Relaxed point defects in Li2MgNb4O8 (P2/m)

Each is one defect in a periodic cell, named by the atoms that it adds and removes. Nearby atoms may have rearranged, and its site needn't be the most stable one. Unless it was free, the lattice is the bulk crystal's, which may come from another functional.

Nb in place of one Mg atom (Li12Mg5Nb25O48, charge -3), loosely relaxed in r2SCAN:
90
Lattice="-10.0375 0 -0.0819 -5.0187 8.7524 -0.0409 -0.0299 0 -10.5217" pbc="T T T"
Li -7.568 1.446 -10.581
Li -10.084 2.909 -10.589
Li -5.045 2.915 -10.556
Li -10.073 5.844 -10.602
Li -12.622 7.284 -10.581
Li -2.543 1.401 -10.484
Li -2.558 4.38 -10.537
Li -5.035 5.867 -10.52
Li -7.553 7.348 -10.536
Li -5.074 8.751 -10.493
O -3.485 0 -9.386
O -8.39 2.935 -9.399
O -10.943 4.385 -9.375
O -8.39 5.84 -9.386
O -10.949 7.297 -9.363
O -8.377 0.007 -9.327
O -5.915 1.463 -9.332
O -3.375 2.907 -9.34
O -5.913 4.365 -9.344
O -3.359 5.798 -9.336
O -0.905 1.447 -9.223
O -5.866 7.354 -9.171
Nb -9.254 4.394 -8.059
Nb -9.231 7.304 -8.055
Nb -6.726 0.016 -7.959
Nb -9.219 1.515 -8.039
Nb -4.208 1.452 -8.015
Nb -6.745 2.927 -7.968
Nb -4.231 4.389 -8.005
Nb -11.786 5.846 -7.998
Nb -1.75 2.943 -7.92
Nb -6.757 5.803 -7.949
Nb -14.273 7.397 -7.887
Nb -6.67 8.739 -7.703
O -3.474 2.918 -6.666
O -8.472 2.967 -6.703
O -8.524 5.815 -6.711
O -3.489 0.002 -6.629
O -8.327 0.15 -6.645
O -5.821 1.454 -6.595
O -10.836 1.688 -6.582
O -5.842 4.302 -6.576
O -10.864 4.414 -6.629
O -3.465 5.837 -6.623
O -10.853 7.305 -6.629
O -6.065 6.983 -6.408
Nb -5.117 8.69 -5.516
Mg -10.061 5.852 -5.361
Mg -10.068 8.746 -5.357
Mg -5.03 2.879 -5.322
Mg -10.027 2.996 -5.342
Mg -5.039 5.716 -5.297
O -4.233 1.448 -4.055
O -9.26 1.507 -4.097
O -9.249 4.383 -4.087
O -4.202 7.214 -4.09
O -9.265 7.292 -4.094
O -1.647 0.029 -3.969
O -11.62 2.934 -4.009
O -6.598 2.896 -3.968
O -4.227 4.335 -4.049
O -11.625 5.82 -4.012
O -6.603 5.793 -3.952
O -11.634 8.747 -4.017
Nb -8.368 0.006 -2.735
Nb -10.879 1.477 -2.671
Nb -8.34 2.908 -2.713
Nb -3.319 2.917 -2.665
Nb -10.874 4.377 -2.657
Nb -8.34 5.809 -2.7
Nb -3.353 5.833 -2.678
Nb -10.887 7.28 -2.669
Nb -5.873 7.303 -2.659
Nb -8.346 8.74 -2.722
Nb -5.847 1.437 -2.627
Nb -5.849 4.353 -2.61
O -9.18 1.452 -1.353
O -14.224 7.318 -1.403
O -9.188 7.271 -1.35
O -11.74 8.743 -1.35
O -1.677 0.012 -1.259
O -4.157 1.448 -1.32
O -11.711 2.916 -1.323
O -6.702 2.894 -1.294
O -9.177 4.355 -1.335
O -4.151 4.366 -1.298
O -11.739 5.832 -1.342
O -6.673 5.85 -1.275
Li -7.522 4.389 -0.067
Li -10.04 8.738 -0.084

Nb in place of one Mg atom (Li12Mg5Nb25O48, charge +2, atomic moments summing to 0.9 μB), loosely relaxed in r2SCAN:
90
Lattice="-10.0375 0 -0.0819 -5.0187 8.7524 -0.0409 -0.0299 0 -10.5217" pbc="T T T"
Li -7.567 1.456 -10.582
Li -12.587 7.295 -10.623
O -13.431 8.751 -9.356
O -5.933 1.456 -9.284
O -8.409 2.906 -9.33
O -3.383 2.919 -9.296
O -10.952 4.378 -9.326
O -5.933 4.374 -9.285
O -8.404 5.831 -9.338
O -3.39 5.842 -9.289
O -10.953 7.297 -9.326
O -5.929 7.295 -9.277
O -8.398 8.751 -9.339
O -0.91 1.456 -9.236
Nb -9.265 1.468 -8.016
Nb -4.241 1.461 -7.99
Nb -9.262 4.38 -8.03
Nb -4.243 4.374 -7.989
Nb -11.786 5.839 -7.973
Nb -9.261 7.293 -8.031
Nb -4.248 7.286 -7.975
Nb -6.754 0.001 -7.931
Nb -1.761 0 -7.895
Nb -6.767 2.915 -7.931
Nb -1.759 2.93 -7.895
Nb -6.779 5.823 -7.936
O -3.481 -0.001 -6.658
O -8.51 2.92 -6.694
O -3.485 2.92 -6.664
O -8.505 5.831 -6.706
O -3.491 5.831 -6.654
O -8.459 0.001 -6.617
O -10.907 1.516 -6.589
O -5.85 1.453 -6.58
O -10.878 4.393 -6.624
O -5.859 4.357 -6.582
O -10.87 7.298 -6.621
O -5.89 7.234 -6.547
Mg -5.041 -0.001 -5.304
Nb -0.022 0 -5.264
Mg -5.04 2.892 -5.304
Mg -10.059 3.01 -5.344
Mg -5.04 5.741 -5.304
Mg -10.061 5.86 -5.345
O -9.211 1.517 -4.101
O -9.241 4.394 -4.066
O -4.194 7.236 -4.06
O -9.25 7.299 -4.068
O -6.601 0 -3.95
O -4.231 1.453 -4.028
O -11.609 2.92 -3.995
O -4.222 4.358 -4.024
O -11.615 5.831 -3.984
O -6.59 5.832 -3.954
O -6.64 8.75 -4.031
O -6.595 2.92 -3.943
Nb -13.341 5.822 -2.753
Nb -13.339 8.751 -2.754
Nb -10.853 1.466 -2.674
Nb -8.321 2.929 -2.712
Nb -3.313 2.911 -2.676
Nb -10.856 4.377 -2.659
Nb -8.333 5.836 -2.718
Nb -10.859 7.291 -2.659
Nb -8.346 8.751 -2.718
Nb -5.839 1.457 -2.618
Nb -5.839 4.372 -2.618
Nb -5.835 7.283 -2.633
O -9.171 1.456 -1.371
O -9.167 4.377 -1.364
O -11.717 5.832 -1.352
O -14.19 7.295 -1.413
O -9.167 7.295 -1.364
O -6.702 0.001 -1.309
O -1.669 0.001 -1.293
O -4.147 1.454 -1.322
O -6.696 2.92 -1.311
O -1.672 2.909 -1.277
O -4.148 4.373 -1.323
O -6.691 5.845 -1.319
Li -10.044 2.917 -0.085
Li -7.535 4.375 -0.064
Li -10.044 5.837 -0.085
Li -7.533 7.295 -0.068
Li -5.026 -0.001 -0.043
Li -0.006 -0.001 -0.004
Li -2.513 1.457 -0.028
Li -5.024 2.915 -0.044
Li -2.516 4.376 -0.023
Li -5.024 5.835 -0.044

Nb in place of one Mg atom (Li12Mg5Nb25O48, charge -2, atomic moments summing to 0.9 μB), loosely relaxed in r2SCAN:
90
Lattice="-10.0375 0 -0.0819 -5.0187 8.7524 -0.0409 -0.0299 0 -10.5217" pbc="T T T"
Li -5.063 0.004 -10.555
Li -5.063 2.905 -10.555
Li -7.566 4.379 -10.57
Li -10.063 5.839 -10.595
Li -5.062 5.835 -10.553
Li -12.588 7.303 -10.618
Li -2.551 1.394 -10.474
Li -7.611 1.482 -10.526
Li -10.029 2.892 -10.528
Li -7.568 7.354 -10.523
Li -0.048 0.007 -10.431
O -8.357 2.979 -9.389
O -10.935 4.374 -9.385
O -8.385 5.841 -9.379
O -3.373 5.812 -9.356
O -10.941 7.288 -9.372
O -8.503 8.744 -9.426
O -5.936 1.453 -9.333
O -3.375 2.907 -9.348
O -5.919 4.37 -9.337
O -13.423 8.75 -9.349
O -5.92 7.305 -9.248
O -0.856 1.389 -9.129
Nb -9.232 7.293 -8.06
Nb -4.224 1.451 -8.016
Nb -6.771 2.902 -7.959
Nb -9.255 4.368 -8.049
Nb -4.236 4.354 -8.021
Nb -11.768 5.823 -8.014
Nb -6.771 5.804 -7.958
Nb -4.194 7.221 -7.991
Nb -11.754 8.744 -8.002
Nb -1.75 2.947 -7.917
Nb -9.268 1.367 -7.811
Nb -6.681 8.743 -7.712
O -8.49 2.929 -6.659
O -3.506 2.925 -6.673
O -8.491 5.828 -6.705
O -3.449 5.771 -6.658
O -13.318 8.572 -6.669
O -8.509 8.743 -6.677
O -5.842 1.445 -6.583
O -5.847 4.335 -6.587
O -10.865 4.443 -6.624
O -10.837 7.293 -6.642
O -5.823 7.06 -6.544
O -1.03 1.76 -6.4
Nb -0.081 0.06 -5.5
Mg -10.051 5.871 -5.373
Mg -5.055 0.001 -5.327
Mg -5.046 2.895 -5.331
Mg -10.074 3.037 -5.34
Mg -4.998 5.753 -5.302
O -9.241 1.54 -4.107
O -9.252 4.418 -4.077
O -9.257 7.305 -4.085
O -6.609 0.005 -3.974
O -4.245 1.457 -4.043
O -6.603 2.929 -3.967
O -11.627 2.952 -3.988
O -4.228 4.359 -4.034
O -11.618 5.846 -4.003
O -6.595 5.832 -3.963
O -4.229 7.254 -4.044
O -1.628 0.007 -3.939
Nb -13.353 5.835 -2.755
Nb -8.352 0.006 -2.735
Nb -3.333 0.008 -2.676
Nb -10.879 1.471 -2.677
Nb -8.35 2.936 -2.719
Nb -3.322 2.92 -2.665
Nb -10.87 4.392 -2.653
Nb -8.335 5.848 -2.715
Nb -10.873 7.303 -2.67
Nb -5.866 1.465 -2.63
Nb -5.852 4.377 -2.623
Nb -5.851 7.289 -2.629
O -9.186 1.458 -1.37
O -9.172 4.396 -1.358
O -14.196 7.303 -1.408
O -9.18 7.301 -1.369
O -6.718 0.006 -1.317
O -1.68 0.003 -1.275
O -4.17 1.467 -1.323
O -11.708 2.911 -1.338
O -6.709 2.924 -1.318
O -4.158 4.381 -1.316
O -6.694 5.846 -1.308
O -11.719 5.851 -1.346
Li -2.508 4.359 -0.021

Nb in place of one O atom (Li12Mg6Nb25O47, charge +1), loosely relaxed in r2SCAN:
90
Lattice="-10.0375 0 -0.0819 -5.0187 8.7524 -0.0409 -0.0299 0 -10.5217" pbc="T T T"
Li -10.053 2.898 -10.557
Li -12.573 4.38 -10.612
Li -7.557 4.362 -10.561
Li -10.071 5.83 -10.597
Li -12.575 7.287 -10.595
Li -7.551 7.299 -10.566
Li -10.055 0.001 -10.541
Li -5.063 0.011 -10.543
Li -7.555 1.463 -10.536
Li -2.528 1.468 -10.523
Li -5.053 2.924 -10.538
Li -5.039 5.852 -10.519
O -10.893 4.334 -9.358
O -13.362 5.804 -9.378
O -8.375 5.811 -9.364
O -10.901 7.233 -9.373
O -8.364 8.748 -9.366
O -10.882 1.434 -9.314
O -5.874 1.513 -9.308
O -8.357 2.878 -9.312
O -3.338 2.928 -9.303
O -5.882 4.364 -9.289
O -5.914 7.3 -9.294
O -13.368 8.706 -9.307
Nb -9.203 7.286 -8.062
Nb -4.179 1.464 -8.007
Nb -9.215 4.345 -8.03
Nb -4.201 4.364 -7.975
Nb -11.72 5.782 -8.015
Nb -6.742 5.815 -7.965
Nb -11.694 8.743 -7.982
Nb -6.715 8.747 -7.96
Nb -9.19 1.414 -7.929
Nb -6.737 2.899 -7.919
Nb -1.694 2.905 -7.897
Nb -4.196 7.254 -7.921
O -8.457 2.931 -6.656
O -3.436 2.912 -6.655
O -8.457 5.832 -6.717
O -8.424 8.738 -6.727
O -5.746 1.448 -6.575
O -10.892 1.489 -6.599
O -10.822 4.375 -6.613
O -5.834 4.355 -6.575
O -5.91 7.231 -6.577
O -10.803 7.266 -6.565
O -3.403 5.81 -6.534
Nb -12.745 7.641 -5.749
Mg -9.93 5.802 -5.35
Mg -0.29 0.041 -5.301
Mg -4.819 0.054 -5.316
Mg -10.039 2.917 -5.344
Mg -5.025 2.92 -5.314
Mg -5.233 5.784 -5.306
O -6.655 0.011 -4.064
O -9.257 4.393 -4.057
O -11.659 5.919 -4.082
O -9.246 7.316 -4.066
O -4.26 7.329 -4.098
O -9.294 1.487 -4.033
O -4.229 1.483 -4.018
O -11.638 2.936 -3.986
O -6.621 2.942 -3.951
O -4.268 4.401 -4.03
O -1.642 0.02 -3.875
O -6.649 5.859 -3.924
Nb -13.386 5.846 -2.756
Nb -8.378 0.043 -2.69
Nb -8.363 2.94 -2.702
Nb -3.34 2.94 -2.67
Nb -10.893 4.408 -2.683
Nb -8.36 5.855 -2.688
Nb -10.886 7.318 -2.677
Nb -3.345 0.018 -2.638
Nb -10.892 1.489 -2.638
Nb -5.872 1.484 -2.637
Nb -5.868 4.388 -2.609
Nb -5.876 7.317 -2.604
O -9.208 4.399 -1.364
O -11.744 5.863 -1.382
O -14.21 7.311 -1.403
O -9.209 7.313 -1.359
O -6.724 0.022 -1.33
O -1.697 0.02 -1.256
O -9.195 1.485 -1.342
O -4.188 1.482 -1.325
O -6.721 2.928 -1.317
O -1.704 2.956 -1.277
O -4.172 4.395 -1.325
O -6.714 5.854 -1.303

Nb in place of one O atom (Li12Mg6Nb25O47, charge +3, atomic moments summing to 1.7 μB), loosely relaxed in r2SCAN:
90
Lattice="-10.0375 0 -0.0819 -5.0187 8.7524 -0.0409 -0.0299 0 -10.5217" pbc="T T T"
O -13.382 5.849 -9.38
O -10.904 7.256 -9.359
O -8.37 8.742 -9.373
O -8.358 0.005 -9.316
O -0.868 1.442 -9.266
O -5.897 1.466 -9.317
O -8.356 2.907 -9.332
O -3.355 2.916 -9.327
O -10.897 4.373 -9.34
O -5.887 4.382 -9.31
O -8.364 5.805 -9.35
O -5.867 7.287 -9.296
Nb -9.209 7.272 -8.066
Nb -9.23 1.453 -8.02
Nb -4.182 1.452 -8.034
Nb -6.71 2.938 -7.976
Nb -9.223 4.374 -8.03
Nb -4.202 4.384 -8.012
Nb -11.747 5.836 -7.987
Nb -6.724 5.824 -7.954
Nb -14.235 7.29 -8.049
Nb -11.709 8.727 -8.02
Nb -6.724 8.743 -7.985
Nb -1.714 2.918 -7.945
O -8.423 8.749 -6.754
O -3.423 2.905 -6.705
O -8.466 5.828 -6.719
O -3.451 5.832 -6.665
O -10.896 1.472 -6.645
O -8.463 2.898 -6.606
O -10.859 4.383 -6.647
O -5.806 4.353 -6.597
O -10.799 7.303 -6.644
O -5.846 7.266 -6.6
O -5.78 1.452 -6.533
Nb -7.647 1.254 -5.533
Mg -10.299 2.968 -5.356
Mg -10.057 5.822 -5.363
Mg -9.804 8.683 -5.365
Mg -4.858 2.943 -5.32
Mg -5.043 5.818 -5.316
Mg -5.347 8.701 -5.321
O -9.304 1.429 -4.169
O -6.66 2.821 -4.082
O -9.307 4.339 -4.088
O -9.263 7.261 -4.073
O -11.677 8.75 -4.125
O -4.238 1.432 -4.034
O -11.694 2.886 -3.975
O -4.248 4.358 -4.037
O -11.656 5.807 -4.015
O -6.64 5.813 -3.971
O -4.295 7.284 -4.043
O -6.691 8.734 -3.924
Nb -8.389 2.909 -2.719
Nb -3.358 2.895 -2.657
Nb -5.89 4.345 -2.665
Nb -10.91 4.361 -2.667
Nb -8.375 5.806 -2.731
Nb -3.36 5.809 -2.692
Nb -10.905 7.261 -2.698
Nb -13.416 8.705 -2.746
Nb -8.381 8.725 -2.687
Nb -5.874 1.432 -2.641
Nb -0.878 1.436 -2.573
Nb -5.892 7.254 -2.624
O -9.209 1.436 -1.377
O -6.741 2.89 -1.356
O -9.21 4.354 -1.38
O -11.759 5.827 -1.381
O -9.228 7.261 -1.381
O -11.76 8.728 -1.393
O -4.21 1.436 -1.325
O -1.712 2.896 -1.273
O -4.209 4.355 -1.347
O -6.738 5.792 -1.342
O -4.197 7.26 -1.335
O -6.73 8.727 -1.312
Li -7.538 1.446 -0.077
Li -10.034 2.898 -0.085
Li -5.036 2.901 -0.071
Li -7.541 4.365 -0.087
Li -10.053 5.82 -0.095
Li -5.023 5.826 -0.057
Li -12.547 7.267 -0.112
Li -7.532 7.269 -0.082
Li -10.045 8.724 -0.114
Li -2.512 1.443 -0.039
Li -2.519 4.37 -0.038
Li -5.009 8.735 -0.04

Nb in place of one O atom (Li12Mg6Nb25O47, charge +5), loosely relaxed in r2SCAN:
90
Lattice="-10.0375 0 -0.0819 -5.0187 8.7524 -0.0409 -0.0299 0 -10.5217" pbc="T T T"
Li -5.047 5.854 -10.56
O -8.379 5.856 -9.366
O -8.354 0.001 -9.326
O -3.357 0.013 -9.323
O -10.889 1.482 -9.341
O -5.887 1.481 -9.304
O -8.368 2.915 -9.35
O -3.345 2.958 -9.294
O -10.913 4.393 -9.334
O -5.869 4.39 -9.292
O -13.37 5.861 -9.345
O -10.924 7.307 -9.325
O -5.861 7.314 -9.297
Nb -9.212 4.383 -8.06
Nb -9.202 7.311 -8.06
Nb -9.22 1.489 -8.037
Nb -4.197 1.49 -8.02
Nb -6.726 2.919 -7.952
Nb -4.2 4.389 -7.973
Nb -11.73 5.838 -7.984
Nb -6.725 5.851 -7.994
Nb -14.222 7.335 -8.032
Nb -6.722 0.024 -7.948
Nb -1.701 0.015 -7.95
Nb -1.707 2.939 -7.91
O -8.414 5.857 -6.761
O -3.395 0.013 -6.718
O -10.85 1.488 -6.662
O -8.471 2.917 -6.729
O -3.447 2.927 -6.679
O -5.794 1.453 -6.598
O -10.806 4.408 -6.634
O -5.852 4.373 -6.619
O -5.87 7.297 -6.605
O -3.449 5.857 -6.509
O -10.799 7.313 -6.531
Mg -10.064 2.927 -5.364
Mg -9.777 5.784 -5.366
Nb -12.583 7.304 -5.399
Mg -4.77 0.076 -5.33
Mg -0.373 0.058 -5.279
Mg -5.043 2.93 -5.327
Mg -5.332 5.782 -5.323
O -11.654 5.844 -4.163
O -4.315 7.323 -4.164
O -6.664 0.006 -4.147
O -9.32 1.447 -4.096
O -9.255 4.371 -4.065
O -9.255 7.307 -4.072
O -4.24 1.485 -4.025
O -11.658 2.922 -4.006
O -6.641 2.938 -3.966
O -4.297 4.407 -4.048
O -1.69 0.003 -3.87
O -6.689 5.855 -3.92
Nb -8.399 0.027 -2.734
Nb -5.89 1.473 -2.674
Nb -8.378 2.924 -2.737
Nb -3.363 2.935 -2.694
Nb -10.9 4.378 -2.709
Nb -8.38 5.844 -2.689
Nb -3.366 5.839 -2.709
Nb -10.904 7.302 -2.712
Nb -3.37 0.015 -2.645
Nb -0.877 1.481 -2.585
Nb -5.892 4.372 -2.627
Nb -5.902 7.31 -2.62
O -6.75 0.005 -1.379
O -9.212 1.472 -1.391
O -4.218 1.479 -1.353
O -6.738 2.907 -1.354
O -9.232 4.38 -1.393
O -4.191 4.395 -1.357
O -11.768 5.853 -1.419
O -14.22 7.3 -1.445
O -9.246 7.307 -1.375
O -1.712 0.01 -1.278
O -1.72 2.953 -1.306
O -6.727 5.85 -1.319
Li -10.025 0.01 -0.084
Li -5.03 0.025 -0.07
Li -7.531 1.472 -0.082
Li -10.053 2.926 -0.103
Li -5.038 2.926 -0.054
Li -7.543 4.378 -0.08
Li -10.064 5.852 -0.106
Li -12.563 7.302 -0.119
Li -7.537 7.306 -0.075
Li -2.518 1.489 -0.039
Li -2.523 4.391 -0.039

Nb in place of one O atom (Li12Mg6Nb25O47, charge -1), loosely relaxed in r2SCAN:
90
Lattice="-10.0375 0 -0.0819 -5.0187 8.7524 -0.0409 -0.0299 0 -10.5217" pbc="T T T"
Li -10.012 0.028 -10.583
Li -7.589 1.444 -10.567
Li -10.055 2.898 -10.563
Li -12.574 4.391 -10.615
Li -7.556 4.36 -10.563
Li -10.085 5.834 -10.592
Li -12.579 7.305 -10.612
Li -7.546 7.305 -10.566
Li -5.085 0.007 -10.535
Li -2.526 1.468 -10.524
Li -5.062 2.922 -10.538
Li -5.023 5.866 -10.528
O -10.905 4.347 -9.354
O -13.372 5.801 -9.391
O -8.379 5.817 -9.37
O -10.901 7.239 -9.38
O -8.37 8.751 -9.368
O -5.882 1.508 -9.31
O -8.359 2.892 -9.314
O -3.344 2.93 -9.306
O -5.883 4.365 -9.294
O -5.905 7.306 -9.307
O -13.365 8.717 -9.294
O -0.859 1.442 -9.236
Nb -9.215 7.287 -8.055
Nb -4.187 1.466 -8.005
Nb -9.221 4.359 -8.03
Nb -4.2 4.371 -7.969
Nb -11.742 5.809 -7.997
Nb -6.74 5.819 -7.973
Nb -6.709 8.748 -7.966
Nb -9.193 1.426 -7.925
Nb -6.74 2.896 -7.92
Nb -1.703 2.913 -7.896
Nb -4.182 7.253 -7.908
Nb -11.699 8.73 -7.945
O -8.462 2.948 -6.651
O -8.451 5.834 -6.715
O -8.417 8.744 -6.726
O -10.9 1.492 -6.594
O -5.739 1.461 -6.563
O -3.441 2.915 -6.65
O -5.843 4.349 -6.574
O -10.824 4.382 -6.606
O -5.929 7.228 -6.588
O -3.424 5.813 -6.535
O -10.785 7.28 -6.549
Nb -12.737 7.64 -5.544
Mg -9.926 5.809 -5.35
Mg -4.811 0.05 -5.313
Mg -0.292 0.014 -5.299
Mg -10.047 2.917 -5.342
Mg -5.023 2.917 -5.304
Mg -5.256 5.778 -5.315
O -4.429 7.181 -4.159
O -6.458 0.049 -4.087
O -9.306 1.504 -4.057
O -9.254 4.386 -4.056
O -11.628 5.901 -4.099
O -9.21 7.302 -4.058
O -4.2 1.5 -4.012
O -11.637 2.938 -3.992
O -4.273 4.381 -4.033
O -1.66 0.02 -3.878
O -6.617 2.942 -3.947
O -6.684 5.832 -3.92
Nb -13.337 8.732 -2.92
Nb -13.389 5.847 -2.793
Nb -8.367 2.921 -2.687
Nb -3.331 2.94 -2.661
Nb -10.888 4.398 -2.68
Nb -8.359 5.84 -2.673
Nb -10.861 7.317 -2.689
Nb -3.339 0.021 -2.626
Nb -10.888 1.48 -2.631
Nb -5.864 1.484 -2.633
Nb -5.872 4.386 -2.603
Nb -5.878 7.322 -2.603
O -14.167 7.33 -1.461
O -6.735 0.006 -1.366
O -11.747 5.865 -1.393
O -9.234 1.543 -1.302
O -4.187 1.485 -1.302
O -6.716 2.929 -1.297
O -1.708 2.964 -1.258
O -9.214 4.399 -1.345
O -4.172 4.404 -1.319
O -6.71 5.851 -1.279
O -9.207 7.308 -1.34
O -1.702 0.015 -1.236

Nb in place of one O atom (Li12Mg6Nb25O47, charge -3), loosely relaxed in r2SCAN:
90
Lattice="-10.0375 0 -0.0819 -5.0187 8.7524 -0.0409 -0.0299 0 -10.5217" pbc="T T T"
Li -10.157 2.973 -10.579
Li -7.54 4.357 -10.552
Li -12.411 4.467 -10.592
Li -10.035 5.744 -10.58
Li -7.477 7.219 -10.558
Li -12.541 7.321 -10.606
Li -8.282 1.316 -10.476
Li -2.588 1.452 -10.532
Li -5.042 5.958 -10.547
Li -9.775 8.237 -10.469
Li -5.198 8.659 -10.519
Li -4.554 3.55 -10.398
Nb -5.96 1.633 -10.199
O -8.448 2.921 -9.368
O -10.892 7.17 -9.357
O -13.543 8.663 -9.414
O -8.284 8.678 -9.353
O -3.223 2.985 -9.297
O -10.902 4.368 -9.334
O -5.874 4.451 -9.313
O -8.373 5.815 -9.342
O -3.363 5.811 -9.297
O -5.906 7.269 -9.289
O -0.87 1.448 -9.245
Nb -6.704 0.015 -8.075
Nb -4.203 1.446 -8.078
Nb -9.232 1.447 -7.991
Nb -9.234 4.369 -8
Nb -9.216 7.272 -7.996
Nb -4.211 7.275 -7.958
Nb -6.746 2.933 -7.933
Nb -1.707 2.911 -7.863
Nb -4.199 4.372 -7.941
Nb -11.757 5.824 -7.949
Nb -6.742 5.831 -7.906
Nb -6.732 8.739 -7.905
O -8.483 0.002 -6.691
O -5.814 1.446 -6.657
O -8.521 2.899 -6.659
O -8.463 5.808 -6.653
O -8.469 8.718 -6.679
O -10.857 1.45 -6.576
O -3.454 2.926 -6.639
O -10.849 4.368 -6.573
O -3.441 5.836 -6.611
O -10.821 7.242 -6.589
O -5.793 4.4 -6.528
O -5.821 7.285 -6.53
Mg -10.027 0 -5.355
Mg -10.041 5.841 -5.35
Mg -10.081 8.749 -5.411
Mg -10.059 2.916 -5.347
Mg -5.026 2.901 -5.341
Mg -5.011 5.829 -5.301
O -9.256 1.469 -4.102
O -4.248 1.452 -4.069
O -9.249 4.384 -4.096
O -4.215 4.382 -4.055
O -9.247 7.298 -4.106
O -4.209 7.308 -4.061
O -6.588 0.016 -3.979
O -11.634 2.92 -4.021
O -6.593 2.924 -3.986
O -6.593 5.831 -3.977
O -11.61 5.857 -4.015
O -6.6 8.749 -3.979
Nb -13.332 5.853 -2.774
Nb -8.318 0.018 -2.731
Nb -8.343 2.928 -2.744
Nb -3.332 2.898 -2.685
Nb -10.873 4.387 -2.683
Nb -8.33 5.845 -2.736
Nb -10.85 7.322 -2.671
Nb -8.352 8.75 -2.735
Nb -5.845 1.469 -2.613
Nb -0.851 1.461 -2.61
Nb -5.838 4.371 -2.642
Nb -5.829 7.287 -2.643
O -9.232 1.475 -1.403
O -9.18 4.388 -1.369
O -14.181 7.306 -1.397
O -9.137 7.26 -1.364
O -1.683 2.93 -1.264
O -6.758 2.993 -1.286
O -4.118 4.427 -1.347
O -6.684 5.84 -1.313
O -11.696 5.852 -1.338
O -6.694 8.748 -1.316
O -6.645 0.026 -1.2
O -4.169 1.424 -1.227

Nb in place of one O atom (Li12Mg6Nb25O47, charge +2, atomic moments summing to 0.8 μB), loosely relaxed in r2SCAN:
90
Lattice="-10.0375 0 -0.0819 -5.0187 8.7524 -0.0409 -0.0299 0 -10.5217" pbc="T T T"
Li -10.063 2.896 -10.596
Li -12.574 7.271 -10.613
Li -15.074 8.737 -10.628
O -8.36 5.803 -9.357
O -13.378 5.864 -9.367
O -10.898 7.234 -9.362
O -8.367 8.743 -9.385
O -8.358 0.022 -9.291
O -0.882 1.445 -9.269
O -5.89 1.503 -9.335
O -8.352 2.909 -9.332
O -3.354 2.93 -9.335
O -10.897 4.376 -9.341
O -5.883 4.393 -9.318
O -5.859 7.298 -9.288
Nb -9.203 7.274 -8.069
Nb -9.252 1.461 -7.997
Nb -4.183 1.459 -8.042
Nb -6.702 2.941 -7.98
Nb -9.219 4.372 -8.028
Nb -4.203 4.396 -8.007
Nb -11.749 5.843 -7.978
Nb -6.721 5.828 -7.954
Nb -14.223 7.319 -8.008
Nb -11.686 8.751 -8.015
Nb -6.73 8.75 -7.984
Nb -1.723 2.929 -7.942
O -3.407 0.002 -6.713
O -3.434 2.912 -6.701
O -8.46 5.826 -6.716
O -0.901 1.497 -6.562
O -8.452 2.888 -6.594
O -10.853 4.385 -6.638
O -5.81 4.36 -6.594
O -3.447 5.83 -6.644
O -10.773 7.297 -6.641
O -5.868 7.263 -6.589
O -5.771 1.474 -6.545
Nb -7.683 1.125 -5.655
Mg -10.27 2.959 -5.358
Mg -10.052 5.821 -5.368
Mg -9.817 8.685 -5.375
Mg -4.894 2.94 -5.324
Mg -5.045 5.822 -5.319
Mg -5.34 8.715 -5.344
O -9.296 1.42 -4.159
O -6.662 2.815 -4.075
O -9.304 4.341 -4.088
O -9.264 7.26 -4.076
O -11.689 8.741 -4.133
O -4.24 1.428 -4.04
O -11.687 2.884 -3.982
O -4.251 4.354 -4.039
O -11.655 5.804 -4.015
O -6.641 5.809 -3.97
O -4.294 7.275 -4.035
O -6.686 8.729 -3.93
Nb -5.88 1.427 -2.651
Nb -8.387 2.898 -2.729
Nb -3.357 2.891 -2.665
Nb -5.892 4.336 -2.667
Nb -10.907 4.356 -2.669
Nb -8.375 5.803 -2.73
Nb -3.36 5.805 -2.691
Nb -10.908 7.259 -2.699
Nb -13.419 8.703 -2.747
Nb -8.382 8.721 -2.693
Nb -0.874 1.431 -2.578
Nb -5.891 7.251 -2.624
O -9.21 1.433 -1.376
O -6.742 2.885 -1.36
O -9.209 4.349 -1.382
O -11.759 5.822 -1.38
O -9.228 7.26 -1.383
O -11.761 8.725 -1.392
O -4.21 1.433 -1.333
O -1.713 2.893 -1.277
O -4.208 4.35 -1.348
O -6.739 5.789 -1.341
O -4.197 7.257 -1.33
O -6.732 8.724 -1.315
Li -7.538 1.45 -0.063
Li -5.032 2.908 -0.07
Li -7.54 4.362 -0.081
Li -10.051 5.818 -0.088
Li -7.527 7.269 -0.076
Li -10.049 8.725 -0.103
Li -2.512 1.446 -0.037
Li -2.517 4.377 -0.029
Li -5.017 5.835 -0.04
